Relaxed crystal structures

LiMn3Te4 (P-3m1), relaxed in r2SCAN:
{"group": "P-3m1", "cell": {"a": 4.084, "c": 13.518}, "sites": [["Li", "1a", 0, 0, 0], ["Mn", "1b", 0, 0, 0.5], ["Mn", "2c", 0, 0, 0.2498], ["Te", "2d", "1/3", "2/3", 0.136], ["Te", "2d", "2/3", "1/3", 0.3779]]}

CsMn3CuAs3 (Pmm2), relaxed in r2SCAN:
{"group": "Pmm2", "cell": {"a": 4.152, "b": 4.14, "c": 10.599}, "sites": [["Cs", "1a", 0, 0, 0], ["Mn", "1b", 0, 0.5, 0.3596], ["Mn", "1c", 0.5, 0, 0.358], ["Mn", "1b", 0, 0.5, 0.6474], ["Cu", "1c", 0.5, 0, 0.6522], ["As", "1a", 0, 0, 0.5044], ["As", "1d", 0.5, 0.5, 0.2266], ["As", "1d", 0.5, 0.5, 0.7762]]}

NaMn3Te4 (R-3m), relaxed in r2SCAN:
{"group": "R-3m", "cell": {"a": 4.101, "c": 42.638}, "sites": [["Na", "3a", 0, 0, 0], ["Mn", "3b", 0, 0, 0.5], ["Mn", "6c", 0, 0, 0.4205], ["Te", "6c", 0, 0, 0.2818], ["Te", "6c", 0, 0, 0.1279]]}

LiMn3Te4 (R-3m), relaxed in r2SCAN:
{"group": "R-3m", "cell": {"a": 4.073, "c": 40.806}, "sites": [["Li", "3a", 0, 0, 0], ["Mn", "3b", 0, 0, 0.5], ["Mn", "6c", 0, 0, 0.4168], ["Te", "6c", 0, 0, 0.2878], ["Te", "6c", 0, 0, 0.126]]}

NaLiMn3As3 (R3m), relaxed in r2SCAN:
{"group": "R3m", "cell": {"a": 4.142, "c": 32.723}, "sites": [["Na", "3a", 0, 0, 0], ["Li", "3a", 0, 0, 0.1945], ["Mn", "3a", 0, 0, 0.4188], ["Mn", "3a", 0, 0, 0.8043], ["Mn", "3a", 0, 0, 0.5819], ["As", "3a", 0, 0, 0.7282], ["As", "3a", 0, 0, 0.4986], ["As", "3a", 0, 0, 0.2727]]}

Mn3Ni2Sb2 (P-4m2), relaxed in r2SCAN:
{"group": "P-4m2", "cell": {"a": 4.199, "c": 6.32}, "sites": [["Ni", "1a", 0, 0, 0], ["Ni", "1c", 0.5, 0.5, 0.5], ["Mn", "1b", 0.5, 0.5, 0], ["Mn", "2g", 0, 0.5, 0.2668], ["Sb", "2g", 0, 0.5, 0.7329]]}

Mn3TiTe4 (P-3m1), relaxed in r2SCAN:
{"group": "P-3m1", "cell": {"a": 4.166, "c": 13}, "sites": [["Ti", "1a", 0, 0, 0], ["Mn", "1b", 0, 0, 0.5], ["Mn", "2c", 0, 0, 0.2473], ["Te", "2d", "1/3", "2/3", 0.1241], ["Te", "2d", "2/3", "1/3", 0.3734]]}
